Relaxed crystal structures

Bi4PdO5(SO4)2 (P-4), relaxed in r2SCAN:
{"group": "P-4", "cell": {"a": 10.196, "c": 6.277}, "sites": [["Pd", "1a", 0, 0, 0], ["Pd", "1b", 0, 0, 0.5], ["Bi", "4h", 0.3597, 0.1061, 0.112], ["Bi", "4h", 0.0479, 0.2753, 0.3521], ["O", "4h", 0.1959, 0.0258, -0.0608], ["O", "4h", 0.1665, 0.1089, 0.4473], ["O", "2g", 0, 0.5, 0.0841], ["S", "4h", 0.2548, 0.3466, 0.8749], ["O", "4h", 0.2292, 0.3155, 1.1068], ["O", "4h", 0.1293, 0.3395, 0.7517], ["O", "4h", 0.3456, 0.2397, 0.8047], ["O", "4h", 0.3097, 0.4764, 0.8504]]}

Bi2HfO4S (P4/mmm), relaxed in r2SCAN:
{"group": "P4/mmm", "cell": {"a": 3.711, "c": 8.64}, "sites": [["Bi", "2g", 0, 0, 0.2969], ["Hf", "1c", 0.5, 0.5, 0], ["O", "4i", 0, 0.5, 0.1432], ["S", "1d", 0.5, 0.5, 0.5]]}

Bi2ThO4S (P2/m), relaxed in r2SCAN:
{"group": "P2/m", "cell": {"a": 4.005, "b": 3.905, "c": 8.838, "beta": 96.31}, "sites": [["Th", "1a", 0, 0, 0], ["S", "1c", 0, 0, 0.5], ["Bi", "2n", 0.608, 0.5, 0.3017], ["O", "2n", 0.0171, 0.5, 0.1593], ["O", "2m", 0.5305, 0, 0.157]]}

PbBi6O8(SO4)3 (P-1), relaxed in r2SCAN:
{"group": "P-1", "cell": {"a": 23.441, "b": 4.153, "c": 8.066, "alpha": 89.66, "beta": 91.2, "gamma": 91.72}, "sites": [["Pb", "1e", 0.5, 0.5, 0], ["Pb", "1h", 0.5, 0.5, 0.5], ["Bi", "2i", 0.099, 0.5216, 0.0069], ["Bi", "2i", 0.0988, 0.5116, 0.5065], ["Bi", "2i", 0.1973, 1.0291, 0.7616], ["Bi", "2i", 0.1975, 0.0364, 0.2625], ["Bi", "2i", 0.3952, 1.0536, 0.2685], ["Bi", "2i", 0.395, 0.0534, 0.7722], ["S", "2i", -0.0001, 0.0511, 0.2501], ["S", "2i", 0.2969, 0.4959, 0.519], ["S", "2i", 0.2953, 0.5991, 0.0191], ["O", "2i", 0.9962, 0.2569, 0.1006], ["O", "2i", 0.9966, 0.742, 0.6016], ["O", "2i", 0.0527, 0.8643, 0.2446], ["O", "2i", 0.0527, 0.1549, 0.7438], ["O", "2i", 0.1469, 1.0026, 1.0085], ["O", "2i", 0.1466, 0.0445, 0.5087], ["O", "2i", 0.1496, 0.5432, 0.7605], ["O", "2i", 0.1498, 0.5086, 0.2604], ["O", "2i", 0.2436, 0.6788, 0.5199], ["O", "2i", 0.2424, 0.3951, 0.0203], ["O", "2i", 0.2989, 0.2874, 0.6678], ["O", "2i", 0.2967, 0.8089, 0.1665], ["O", "2i", 0.296, 0.292, 0.3694], ["O", "2i", 0.294, 0.8037, 0.8684], ["O", "2i", 0.3491, 0.7062, 0.5192], ["O", "2i", 0.3479, 0.4115, 1.0199], ["O", "2i", 0.4439, 0.5673, 0.2768], ["O", "2i", 0.4438, 0.5629, 0.7802], ["O", "2i", 0.4455, 1.0652, 0.0256], ["O", "2i", 0.4444, 0.091, 0.5257]]}

Bi7O8(SO4)3 (P1), relaxed in r2SCAN:
{"group": "P1", "cell": {"a": 23.434, "b": 4.205, "c": 8.023, "alpha": 90.08, "beta": 89.97, "gamma": 90.79}, "sites": [["Bi", "1a", 0.5, 0.5, 0], ["Bi", "1a", 0.4906, 0.5775, 0.4974], ["Bi", "1a", 0.0958, 0.5185, 0.001], ["Bi", "1a", 0.8985, 0.4869, -0.0001], ["Bi", "1a", 0.0954, 0.5029, 0.5015], ["Bi", "1a", 0.8985, 0.5024, 0.4999], ["Bi", "1a", 0.1935, 1.0122, 0.7501], ["Bi", "1a", 0.8006, -0.005, 0.2508], ["Bi", "1a", 0.1934, 0.0265, 0.2509], ["Bi", "1a", 0.8006, 0.9798, 0.7509], ["Bi", "1a", 0.391, 0.0496, 0.2468], ["Bi", "1a", 0.6034, 0.9792, 0.7504], ["Bi", "1a", 0.3919, 0.0538, 0.7557], ["Bi", "1a", 0.6034, 0.9734, 0.2491], ["S", "1a", -0.0027, 0.0533, 0.2505], ["S", "1a", -0.0029, 0.9525, 0.7507], ["S", "1a", 0.2914, 0.4771, 0.5015], ["S", "1a", 0.7016, 0.5323, 0.4995], ["S", "1a", 0.2925, 0.5875, 0.0023], ["S", "1a", 0.7032, 0.4299, -0.0009], ["O", "1a", 0.9939, 0.2583, 0.1015], ["O", "1a", 0.0008, 0.7476, 0.8996], ["O", "1a", 0.9933, 0.7472, 0.6014], ["O", "1a", 0.0008, 0.2587, 0.3999], ["O", "1a", 0.0498, 0.862, 0.2421], ["O", "1a", 0.9446, 0.1436, 0.76], ["O", "1a", 0.0497, 0.151, 0.7414], ["O", "1a", 0.9446, 0.8553, 0.2591], ["O", "1a", 0.1424, 0.9955, 0.9998], ["O", "1a", 0.8514, 0.0133, 0.001], ["O", "1a", 0.1432, 0.0375, 0.5004], ["O", "1a", 0.8514, 0.9699, 0.5012], ["O", "1a", 0.1466, 0.5329, 0.7506], ["O", "1a", 0.8478, 0.4707, 0.2494], ["O", "1a", 0.1462, 0.4933, 0.2535], ["O", "1a", 0.8479, 0.5104, 0.7488], ["O", "1a", 0.2401, 0.6792, 0.5075], ["O", "1a", 0.7545, 0.3441, 0.4933], ["O", "1a", 0.2376, 0.409, 0.0086], ["O", "1a", 0.7569, 0.6205, 0.9927], ["O", "1a", 0.2922, 0.271, 0.6501], ["O", "1a", 0.699, 0.7386, 0.351], ["O", "1a", 0.2972, 0.7948, 0.1512], ["O", "1a", 0.7001, 0.2217, 0.8506], ["O", "1a", 0.2876, 0.275, 0.3507], ["O", "1a", 0.7035, 0.736, 0.6499], ["O", "1a", 0.2929, 0.791, 0.8517], ["O", "1a", 0.7049, 0.2261, 0.1496], ["O", "1a", 0.3456, 0.6629, 0.4958], ["O", "1a", 0.6492, 0.3305, 0.5048], ["O", "1a", 0.3424, 0.379, 0.9979], ["O", "1a", 0.6519, 0.6276, 0.0046], ["O", "1a", 0.4414, 0.5968, 0.2247], ["O", "1a", 0.5538, 0.438, 0.7789], ["O", "1a", 0.4414, 0.5872, 0.7783], ["O", "1a", 0.5532, 0.4467, 0.2231], ["O", "1a", 0.4429, 0.0966, 0.0024], ["O", "1a", 0.5482, 0.9411, -0.0008], ["O", "1a", 0.4396, 1.0344, 0.5027], ["O", "1a", 0.5609, 0.926, 0.4979]]}

Bi2HgO2S2 (P-4m2), relaxed in r2SCAN:
{"group": "P-4m2", "cell": {"a": 3.882, "c": 9.061}, "sites": [["Bi", "2g", 0, 0.5, 0.1396], ["Hg", "1d", 0, 0, 0.5], ["O", "1a", 0, 0, 0], ["O", "1b", 0.5, 0.5, 0], ["S", "2g", 0, 0.5, 0.6891]]}

Bi2HgO2SeS (Pmm2), relaxed in r2SCAN:
{"group": "Pmm2", "cell": {"a": 3.895, "b": 3.938, "c": 9.24}, "sites": [["Bi", "1b", 0, 0.5, 0.135], ["Bi", "1c", 0.5, 0, 0.8635], ["Hg", "1a", 0, 0, 0.4871], ["O", "1a", 0, 0, 0.0008], ["O", "1d", 0.5, 0.5, -0.0011], ["S", "1c", 0.5, 0, 0.3024], ["Se", "1b", 0, 0.5, 0.6847]]}
